Relaxed surfaces of TaHfP2 (Imm2)

Miller indices refer to the conventional cell with roughly a = 3.4 Å, b = 3.4 Å, c = 11.7 Å. A slab's termination, or an adsorbate's site, needn't be the most stable one. Unless it was free, the lattice is the bulk crystal's, which may come from another functional.

A (013) slab (4 Hf, 8 P and 4 Ta atoms, net moment 0.2 μB), relaxed in r2SCAN with the first 8 atoms held:
16
Lattice="3.3764 0 0 1.6882 7.79 0 0 0 23.9203" pbc="T T F"
Ta 3.376 2.192 10.069
P 1.688 4.042 10.713
Hf 1.688 6.667 10.689
P 1.688 0.786 11.283
Ta 3.376 4.409 12.638
Hf 3.376 1.095 13.257
P 1.688 6.26 13.282
P 1.688 3.003 13.852
Ta 3.376 0.085 7.948
P 1.688 1.916 8.032
Hf 1.688 4.384 8.296
P 3.376 6.204 8.375
Ta 3.376 6.631 15.245
Hf 3.376 3.386 15.742
P 3.376 0.736 15.826
P 1.688 5.186 16.49

A (112) slab (5 Hf, 10 P and 5 Ta atoms), relaxed in r2SCAN with the first 4 atoms held:
20
Lattice="4.7871 0 0 -0.0121 6.3641 0 0 0 24.2814" pbc="T T F"
P 3.608 5.866 11.936
P 0.024 2.787 11.977
Hf 1.227 0.481 12.333
Ta 2.418 3.695 12.346
P 3.399 1.341 7.345
P 0.216 4.7 7.48
Hf 1.034 2.298 7.944
Ta 2.583 5.503 8.073
P 1.225 0.412 9.728
P 2.356 3.645 9.797
Hf 3.606 1.38 10.092
Ta -0.003 4.584 10.089
P 2.545 1.877 14.057
P 1.235 4.976 14.127
Ta 0.133 2.752 14.646
Hf 3.623 5.923 14.645
Ta 2.413 1.8 16.427
P 0.078 0.938 16.57
P 3.656 3.982 16.59
Hf 1.282 4.933 16.592

A (103) slab (4 Hf, 8 P and 4 Ta atoms, net moment 1.1 μB), relaxed in r2SCAN with the first 8 atoms held:
16
Lattice="3.3935 0 0 -1.6968 7.7733 0 0 0 23.9893" pbc="T T F"
Hf 1.697 0.036 10.061
Ta 1.697 3.399 10.724
P 1.697 5.908 10.654
P 0 1.556 11.367
Hf 0 5.61 12.623
P 1.697 3.708 13.215
Ta 1.697 1.199 13.285
P 1.697 7.129 13.928
P 0 0.278 7.929
Hf 1.697 2.199 7.859
Ta 1.697 5.606 8.306
P 0 3.867 8.728
Hf 0 3.373 15.279
Ta 0 6.704 15.69
P 1.697 1.416 15.831
P 1.697 5.059 16.458

A (105) slab (6 Hf, 12 P and 6 Ta atoms), relaxed in r2SCAN with the first 8 atoms held:
24
Lattice="3.3935 0 0 -1.6968 10.2968 0 0 0 25.2242" pbc="T T F"
Ta 1.697 4.78 11.367
P 0 2.835 11.531
Hf 0 9.217 11.823
P 1.697 7.228 11.923
Ta 1.697 2.012 13.301
P 0 0.067 13.465
Hf 0 6.449 13.756
P 1.697 4.46 13.857
P 0 8.523 7.652
Ta 1.697 10.268 7.746
P 0 2.486 7.869
Hf 1.697 4.392 8.25
Ta 1.697 7.664 9.408
P 0 5.723 9.605
Hf 1.697 1.776 9.842
P 1.697 10.082 10.097
P 1.697 7.653 15.278
Ta 0 9.573 15.251
Hf 0 3.76 15.734
P 1.697 1.746 15.891
Ta 0 6.762 16.924
P 1.697 5.012 17.348
Hf 0 0.594 17.452
P 0 9.081 17.803

A (110) slab (10 Hf, 20 P and 10 Ta atoms, net moment 0.6 μB), relaxed in r2SCAN:
40
Lattice="4.7871 0 0 0 11.7937 0 0 0 26.9676" pbc="T T F"
P 2.556 11.027 7.325
Ta 0.183 11.689 7.875
P 3.654 1.922 8.535
P 0.949 7.757 8.532
Hf 3.378 8.93 8.679
Hf 1.236 2.827 8.853
Ta 2.334 0.048 9.843
P 2.481 4.975 9.806
Ta 0.131 5.945 10.032
P 4.631 10.745 10.029
Hf 3.66 2.979 11.036
P 3.582 7.8 11.049
Hf 1.187 8.808 11.058
P 1.26 1.901 11.162
Ta 2.359 5.926 12.234
Ta 0.011 0.029 12.304
P 4.78 4.949 12.344
P 2.395 10.846 12.289
Hf 3.609 8.863 13.448
P 3.633 1.919 13.472
Hf 1.238 2.966 13.519
P 1.214 7.815 13.495
P 0.068 10.846 14.624
Ta 2.489 0.029 14.734
P 2.452 4.949 14.679
Ta 0.05 5.925 14.664
P 3.588 7.798 15.805
P 1.265 1.903 15.919
Hf 3.661 2.912 15.909
Hf 1.188 8.876 15.932
Ta 4.716 0.048 16.936
P 0.217 4.848 16.939
Ta 2.513 5.945 17.125
P 2.366 10.872 17.162
Hf 3.611 8.724 18.114
Hf 1.469 3.033 18.289
P 3.898 1.86 18.436
P 1.193 7.819 18.432
Ta 4.664 5.792 19.092
P 2.292 5.13 19.642

A (015) slab (6 Hf, 12 P and 6 Ta atoms, net moment 0.7 μB), relaxed in r2SCAN with the first 8 atoms held:
24
Lattice="3.3764 0 0 1.6882 10.3319 0 0 0 25.3605" pbc="T T F"
Hf 3.376 2.497 11.374
P 1.688 4.494 11.475
Ta 3.376 8.34 11.886
P 1.688 10.293 12.05
Hf 3.376 5.284 13.31
P 1.688 7.28 13.411
Ta 1.688 0.795 13.823
P 3.376 2.747 13.987
P 3.376 9.171 7.505
Hf 1.688 7.369 7.698
P 1.688 4.834 7.944
Ta 3.376 3.043 8.393
Hf 1.688 9.928 9.43
P 1.688 1.616 9.471
Ta 3.376 5.472 9.87
P 1.688 7.454 10.174
Hf 3.376 8.027 15.272
P 1.688 10.042 15.338
Ta 1.688 3.488 15.79
P 3.376 5.504 15.964
Hf 1.688 0.584 17.064
P 3.376 2.503 17.393
Ta 1.688 6.587 17.502
P 3.376 8.368 17.887
